Relaxed structures from a DFT study of Si3N4 (P63/m); β-Si3N4-type structure, in shear on (01-10) along [2-1-10]

They can include metastable forms, forms that only their symmetry keeps from distorting, and reference structures, such as a clean host or a free molecule. Many lattices were held, and may come from another functional.

The crystal (Si3N4), relaxed in r2SCAN with its shear strain held at 1.4% and its other strains free:
{"group": "P2_1/m", "cell": {"a": 7.558, "b": 2.904, "c": 7.603, "beta": 119.39}, "sites": [["N", "2e", 0.0321, 0.75, 0.3322], ["N", "2e", 0.2968, 0.75, 0.9692], ["N", "2e", 0.3311, 0.25, 0.3002], ["N", "2e", 0.3334, 0.25, 0.6679], ["Si", "2e", 0.1763, 0.25, 0.4087], ["Si", "2e", 0.2289, 0.25, 0.8253], ["Si", "2e", 0.4057, 0.75, 0.2305]]}

The crystal (Si3N4), relaxed in r2SCAN with its shear strain held at 3.5% and its other strains free:
{"group": "P2_1/m", "cell": {"a": 7.49, "b": 2.905, "c": 7.598, "beta": 118.45}, "sites": [["N", "2e", 0.1666, 0.75, 0.8304], ["N", "2e", 0.1676, 0.75, 0.1981], ["N", "2e", 0.2067, 0.25, 0.5301], ["N", "2e", 0.4666, 0.25, 0.1651], ["Si", "2e", 0.0947, 0.25, 0.2698], ["Si", "2e", 0.2738, 0.75, 0.6737], ["Si", "2e", 0.3226, 0.75, 0.0875]]}

The crystal (Si3N4), relaxed in r2SCAN with its shear strain held at 7% and its other strains free:
{"group": "P2_1/m", "cell": {"a": 7.38, "b": 2.908, "c": 7.578, "beta": 116.81}, "sites": [["N", "2e", 0.0354, 0.75, 0.3385], ["N", "2e", 0.2872, 0.75, 0.9711], ["N", "2e", 0.3331, 0.25, 0.6722], ["N", "2e", 0.3345, 0.25, 0.3044], ["Si", "2e", 0.1789, 0.25, 0.4183], ["Si", "2e", 0.2212, 0.25, 0.8279], ["Si", "2e", 0.405, 0.75, 0.23]]}

The crystal (Si3N4), relaxed in r2SCAN with its shear strain held at 10.5% and its other strains free:
{"group": "P2_1/m", "cell": {"a": 7.276, "b": 2.911, "c": 7.545, "beta": 115.05}, "sites": [["N", "2e", 0.0372, 0.75, 0.3419], ["N", "2e", 0.2809, 0.75, 0.9724], ["N", "2e", 0.3327, 0.25, 0.6747], ["N", "2e", 0.3369, 0.25, 0.3068], ["Si", "2e", 0.1801, 0.25, 0.4238], ["Si", "2e", 0.2156, 0.25, 0.8296], ["Si", "2e", 0.4049, 0.75, 0.2298]]}

The crystal (Si3N4), relaxed in r2SCAN with its shear strain held at 14% and its other strains free:
{"group": "P2_1/m", "cell": {"a": 7.177, "b": 2.916, "c": 7.499, "beta": 113.2}, "sites": [["N", "2e", 0.0385, 0.75, 0.3448], ["N", "2e", 0.2744, 0.75, 0.9741], ["N", "2e", 0.3323, 0.25, 0.6771], ["N", "2e", 0.3392, 0.25, 0.3091], ["Si", "2e", 0.1804, 0.25, 0.429], ["Si", "2e", 0.21, 0.25, 0.8316], ["Si", "2e", 0.4048, 0.75, 0.2297]]}

The crystal (Si3N4), relaxed in r2SCAN with its shear strain held at 17.5% and its other strains free:
{"group": "P2_1/m", "cell": {"a": 7.081, "b": 2.924, "c": 7.441, "beta": 111.27}, "sites": [["N", "2e", 0.0392, 0.75, 0.3482], ["N", "2e", 0.2668, 0.75, 0.9761], ["N", "2e", 0.3326, 0.25, 0.6802], ["N", "2e", 0.3406, 0.25, 0.3114], ["Si", "2e", 0.18, 0.25, 0.4352], ["Si", "2e", 0.2042, 0.25, 0.834], ["Si", "2e", 0.404, 0.75, 0.2298]]}

The crystal (Si3N4), relaxed in r2SCAN with its shear strain held at 21% and its other strains free:
{"group": "P2_1/m", "cell": {"a": 6.92, "b": 2.94, "c": 7.373, "beta": 109.45}, "sites": [["N", "2e", 0.0249, 0.75, 0.863], ["N", "2e", 0.252, 0.75, 0.4809], ["N", "2e", 0.3247, 0.25, 0.8168], ["N", "2e", 0.3458, 0.25, 0.1928], ["Si", "2e", 0.1689, 0.25, 0.9579], ["Si", "2e", 0.204, 0.25, 0.3417], ["Si", "2e", 0.3892, 0.75, 0.7338]]}

The crystal (Si3N4), relaxed in r2SCAN with its shear strain held at 20.56% and its other strains free:
{"group": "P2_1/m", "cell": {"a": 6.962, "b": 2.935, "c": 7.382, "beta": 109.62}, "sites": [["N", "2e", 0.032, 0.75, 0.3578], ["N", "2e", 0.256, 0.75, 0.9792], ["N", "2e", 0.3322, 0.25, 0.3146], ["N", "2e", 0.3399, 0.25, 0.688], ["Si", "2e", 0.1737, 0.25, 0.4494], ["Si", "2e", 0.2017, 0.25, 0.8386], ["Si", "2e", 0.3955, 0.75, 0.2318]]}

The crystal (Si3N4), relaxed in r2SCAN with its shear strain held at 20.12% and its other strains free:
{"group": "P2_1/m", "cell": {"a": 6.992, "b": 2.932, "c": 7.392, "beta": 109.82}, "sites": [["N", "2e", 0.0358, 0.75, 0.3542], ["N", "2e", 0.2588, 0.75, 0.9781], ["N", "2e", 0.3364, 0.25, 0.685], ["N", "2e", 0.3366, 0.25, 0.3134], ["Si", "2e", 0.1766, 0.25, 0.4441], ["Si", "2e", 0.2009, 0.25, 0.8369], ["Si", "2e", 0.3994, 0.75, 0.2306]]}

The crystal (Si3N4), relaxed in r2SCAN with its shear strain held at 19.25% and its other strains free:
{"group": "P2_1/m", "cell": {"a": 7.025, "b": 2.929, "c": 7.408, "beta": 110.29}, "sites": [["N", "2e", 0.0377, 0.75, 0.3516], ["N", "2e", 0.2618, 0.75, 0.9772], ["N", "2e", 0.3343, 0.25, 0.6828], ["N", "2e", 0.3389, 0.25, 0.3125], ["Si", "2e", 0.1783, 0.25, 0.4402], ["Si", "2e", 0.2016, 0.25, 0.8356], ["Si", "2e", 0.4018, 0.75, 0.2302]]}

The crystal (Si3N4), relaxed in PBEsol with its shear strain held at 1.4% and its other strains free:
{"group": "P2_1/m", "cell": {"a": 7.583, "b": 2.912, "c": 7.628, "beta": 119.39}, "sites": [["N", "2e", 0.1665, 0.75, 0.3321], ["N", "2e", 0.1693, 0.75, 0.6984], ["N", "2e", 0.2019, 0.25, 0.0292], ["N", "2e", 0.4696, 0.25, 0.668], ["Si", "2e", 0.094, 0.25, 0.7678], ["Si", "2e", 0.2693, 0.75, 0.1733], ["Si", "2e", 0.3253, 0.75, 0.5909]]}

The crystal (Si3N4), relaxed in PBEsol with its shear strain held at 3.5% and its other strains free:
{"group": "P2_1/m", "cell": {"a": 7.514, "b": 2.912, "c": 7.622, "beta": 118.45}, "sites": [["N", "2e", 0.0317, 0.75, 0.3348], ["N", "2e", 0.2944, 0.75, 0.9715], ["N", "2e", 0.3318, 0.25, 0.3032], ["N", "2e", 0.3336, 0.25, 0.6698], ["Si", "2e", 0.1759, 0.25, 0.4131], ["Si", "2e", 0.2279, 0.25, 0.8277], ["Si", "2e", 0.4054, 0.75, 0.2319]]}

The crystal (Si3N4), relaxed in PBEsol with its shear strain held at 7% and its other strains free:
{"group": "P2_1/m", "cell": {"a": 7.404, "b": 2.914, "c": 7.603, "beta": 116.81}, "sites": [["N", "2e", 0.0336, 0.75, 0.339], ["N", "2e", 0.288, 0.75, 0.9726], ["N", "2e", 0.3336, 0.25, 0.6726], ["N", "2e", 0.3338, 0.25, 0.3058], ["Si", "2e", 0.1773, 0.25, 0.4194], ["Si", "2e", 0.2227, 0.25, 0.8293], ["Si", "2e", 0.4047, 0.75, 0.2315]]}

The crystal (Si3N4), relaxed in PBEsol with its shear strain held at 10.5% and its other strains free:
{"group": "P2_1/m", "cell": {"a": 7.297, "b": 2.919, "c": 7.57, "beta": 115.06}, "sites": [["N", "2e", 0.0353, 0.75, 0.3427], ["N", "2e", 0.2812, 0.75, 0.9738], ["N", "2e", 0.3336, 0.25, 0.6755], ["N", "2e", 0.3357, 0.25, 0.3083], ["Si", "2e", 0.1783, 0.25, 0.4254], ["Si", "2e", 0.2171, 0.25, 0.831], ["Si", "2e", 0.4041, 0.75, 0.2312]]}

The crystal (Si3N4), relaxed in PBEsol with its shear strain held at 14% and its other strains free:
{"group": "P2_1/m", "cell": {"a": 7.193, "b": 2.924, "c": 7.524, "beta": 113.23}, "sites": [["N", "2e", 0.0363, 0.75, 0.3463], ["N", "2e", 0.2739, 0.75, 0.9755], ["N", "2e", 0.334, 0.25, 0.6786], ["N", "2e", 0.3373, 0.25, 0.3108], ["Si", "2e", 0.1784, 0.25, 0.4318], ["Si", "2e", 0.2114, 0.25, 0.8331], ["Si", "2e", 0.4031, 0.75, 0.231]]}

The crystal (Si3N4), relaxed in PBEsol with its shear strain held at 21% and its other strains free:
{"group": "P2_1/m", "cell": {"a": 6.927, "b": 2.949, "c": 7.394, "beta": 109.47}, "sites": [["N", "2e", 0.019, 0.75, 0.3653], ["N", "2e", 0.2495, 0.75, 0.9834], ["N", "2e", 0.3201, 0.25, 0.3199], ["N", "2e", 0.35, 0.25, 0.6965], ["Si", "2e", 0.1655, 0.25, 0.4642], ["Si", "2e", 0.2063, 0.25, 0.8448], ["Si", "2e", 0.3851, 0.75, 0.2361]]}

The crystal (Si3N4), relaxed in PBEsol with its shear strain held at 19.25% and its other strains free:
{"group": "P2_1/m", "cell": {"a": 6.983, "b": 2.943, "c": 7.428, "beta": 110.47}, "sites": [["N", "2e", 0.0237, 0.75, 0.3624], ["N", "2e", 0.2551, 0.75, 0.9809], ["N", "2e", 0.3233, 0.25, 0.3173], ["N", "2e", 0.3467, 0.25, 0.6925], ["Si", "2e", 0.1683, 0.25, 0.4568], ["Si", "2e", 0.2075, 0.25, 0.8415], ["Si", "2e", 0.3884, 0.75, 0.2347]]}

The crystal (Si3N4), relaxed in PBEsol with its shear strain held at 18.81% and its other strains free:
{"group": "P2_1/m", "cell": {"a": 7.022, "b": 2.939, "c": 7.438, "beta": 110.65}, "sites": [["N", "2e", 0.0301, 0.75, 0.3576], ["N", "2e", 0.2589, 0.75, 0.9794], ["N", "2e", 0.3303, 0.25, 0.3155], ["N", "2e", 0.3412, 0.25, 0.6881], ["Si", "2e", 0.1726, 0.25, 0.449], ["Si", "2e", 0.2055, 0.25, 0.8388], ["Si", "2e", 0.3943, 0.75, 0.2329]]}

The crystal (Si3N4), relaxed in PBEsol with its shear strain held at 18.37% and its other strains free:
{"group": "P2_1/m", "cell": {"a": 7.048, "b": 2.936, "c": 7.448, "beta": 110.86}, "sites": [["N", "2e", 0.0329, 0.75, 0.3547], ["N", "2e", 0.2614, 0.75, 0.9786], ["N", "2e", 0.3336, 0.25, 0.3145], ["N", "2e", 0.3385, 0.25, 0.6856], ["Si", "2e", 0.1747, 0.25, 0.4447], ["Si", "2e", 0.2051, 0.25, 0.8374], ["Si", "2e", 0.3973, 0.75, 0.2321]]}

The crystal (Si3N4), relaxed in PBEsol with its shear strain held at 17.5% and its other strains free:
{"group": "P2_1/m", "cell": {"a": 7.084, "b": 2.933, "c": 7.463, "beta": 111.32}, "sites": [["N", "2e", 0.035, 0.75, 0.3518], ["N", "2e", 0.2647, 0.75, 0.9777], ["N", "2e", 0.3361, 0.25, 0.3135], ["N", "2e", 0.3362, 0.25, 0.6832], ["Si", "2e", 0.1764, 0.25, 0.4404], ["Si", "2e", 0.206, 0.25, 0.836], ["Si", "2e", 0.4, 0.75, 0.2316]]}

The crystal (Si3N4), relaxed in RPBE with its shear strain held at 1.4% and its other strains free:
{"group": "P2_1/m", "cell": {"a": 7.65, "b": 2.938, "c": 7.696, "beta": 119.39}, "sites": [["N", "2e", 0.0323, 0.75, 0.3319], ["N", "2e", 0.2963, 0.75, 0.9691], ["N", "2e", 0.3306, 0.25, 0.2996], ["N", "2e", 0.3334, 0.25, 0.6679], ["Si", "2e", 0.1764, 0.25, 0.4086], ["Si", "2e", 0.2288, 0.25, 0.8251], ["Si", "2e", 0.4057, 0.75, 0.2302]]}

The crystal (Si3N4), relaxed in RPBE with its shear strain held at 3.5% and its other strains free:
{"group": "P2_1/m", "cell": {"a": 7.581, "b": 2.939, "c": 7.691, "beta": 118.45}, "sites": [["N", "2e", 0.1665, 0.75, 0.8305], ["N", "2e", 0.1683, 0.75, 0.1989], ["N", "2e", 0.2071, 0.25, 0.5304], ["N", "2e", 0.4666, 0.25, 0.1654], ["Si", "2e", 0.0949, 0.25, 0.2701], ["Si", "2e", 0.2738, 0.75, 0.674], ["Si", "2e", 0.3226, 0.75, 0.0876]]}

The crystal (Si3N4), relaxed in RPBE with its shear strain held at 7% and its other strains free:
{"group": "P2_1/m", "cell": {"a": 7.47, "b": 2.941, "c": 7.672, "beta": 116.81}, "sites": [["N", "2e", 0.0352, 0.75, 0.8384], ["N", "2e", 0.287, 0.75, 0.4708], ["N", "2e", 0.3334, 0.25, 0.172], ["N", "2e", 0.3335, 0.25, 0.8034], ["Si", "2e", 0.1787, 0.25, 0.9182], ["Si", "2e", 0.2215, 0.25, 0.3276], ["Si", "2e", 0.4045, 0.75, 0.7295]]}

The crystal (Si3N4), relaxed in RPBE with its shear strain held at 10.5% and its other strains free:
{"group": "P2_1/m", "cell": {"a": 7.365, "b": 2.945, "c": 7.641, "beta": 115.07}, "sites": [["N", "2e", 0.0367, 0.75, 0.8418], ["N", "2e", 0.2808, 0.75, 0.472], ["N", "2e", 0.3332, 0.25, 0.1743], ["N", "2e", 0.3356, 0.25, 0.8057], ["Si", "2e", 0.1796, 0.25, 0.9236], ["Si", "2e", 0.2162, 0.25, 0.3291], ["Si", "2e", 0.4042, 0.75, 0.7292]]}

The crystal (Si3N4), relaxed in RPBE with its shear strain held at 14% and its other strains free:
{"group": "P2_1/m", "cell": {"a": 7.263, "b": 2.95, "c": 7.595, "beta": 113.23}, "sites": [["N", "2e", 0.0377, 0.75, 0.8451], ["N", "2e", 0.2743, 0.75, 0.4736], ["N", "2e", 0.3332, 0.25, 0.1768], ["N", "2e", 0.3371, 0.25, 0.8077], ["Si", "2e", 0.1797, 0.25, 0.9292], ["Si", "2e", 0.211, 0.25, 0.331], ["Si", "2e", 0.4035, 0.75, 0.729]]}

The crystal (Si3N4), relaxed in RPBE with its shear strain held at 17.5% and its other strains free:
{"group": "P2_1/m", "cell": {"a": 7.161, "b": 2.959, "c": 7.538, "beta": 111.31}, "sites": [["N", "2e", 0.0372, 0.75, 0.3492], ["N", "2e", 0.267, 0.75, 0.9755], ["N", "2e", 0.3344, 0.25, 0.68], ["N", "2e", 0.337, 0.25, 0.3098], ["Si", "2e", 0.1782, 0.25, 0.4361], ["Si", "2e", 0.2061, 0.25, 0.8336], ["Si", "2e", 0.4016, 0.75, 0.2293]]}

The crystal (Si3N4), relaxed in RPBE with its shear strain held at 21% and its other strains free:
{"group": "P2_1/m", "cell": {"a": 7.004, "b": 2.975, "c": 7.474, "beta": 109.49}, "sites": [["N", "2e", 0.0201, 0.75, 0.3639], ["N", "2e", 0.2539, 0.75, 0.9805], ["N", "2e", 0.3188, 0.25, 0.3151], ["N", "2e", 0.349, 0.25, 0.6925], ["Si", "2e", 0.1663, 0.25, 0.4601], ["Si", "2e", 0.2083, 0.25, 0.8419], ["Si", "2e", 0.3858, 0.75, 0.2338]]}

The crystal (Si3N4), relaxed in RPBE with its shear strain held at 20.12% and its other strains free:
{"group": "P2_1/m", "cell": {"a": 7.058, "b": 2.969, "c": 7.491, "beta": 109.92}, "sites": [["N", "2e", 0.0302, 0.75, 0.8577], ["N", "2e", 0.2586, 0.75, 0.4781], ["N", "2e", 0.3289, 0.25, 0.8124], ["N", "2e", 0.3411, 0.25, 0.1865], ["Si", "2e", 0.1725, 0.25, 0.9484], ["Si", "2e", 0.2049, 0.25, 0.3376], ["Si", "2e", 0.394, 0.75, 0.7311]]}

The crystal (Si3N4), relaxed in RPBE with its shear strain held at 19.68% and its other strains free:
{"group": "P2_1/m", "cell": {"a": 7.086, "b": 2.966, "c": 7.499, "beta": 110.12}, "sites": [["N", "2e", 0.0337, 0.75, 0.3545], ["N", "2e", 0.2609, 0.75, 0.9772], ["N", "2e", 0.333, 0.25, 0.3114], ["N", "2e", 0.3379, 0.25, 0.684], ["Si", "2e", 0.1751, 0.25, 0.4437], ["Si", "2e", 0.2041, 0.25, 0.8361], ["Si", "2e", 0.3975, 0.75, 0.2301]]}

The crystal (Si3N4), relaxed in RPBE with its shear strain held at 19.25% and its other strains free:
{"group": "P2_1/m", "cell": {"a": 7.103, "b": 2.964, "c": 7.508, "beta": 110.35}, "sites": [["N", "2e", 0.0349, 0.75, 0.353], ["N", "2e", 0.2624, 0.75, 0.9767], ["N", "2e", 0.3343, 0.25, 0.3109], ["N", "2e", 0.3368, 0.25, 0.6828], ["Si", "2e", 0.1761, 0.25, 0.4416], ["Si", "2e", 0.2043, 0.25, 0.8354], ["Si", "2e", 0.3988, 0.75, 0.2298]]}
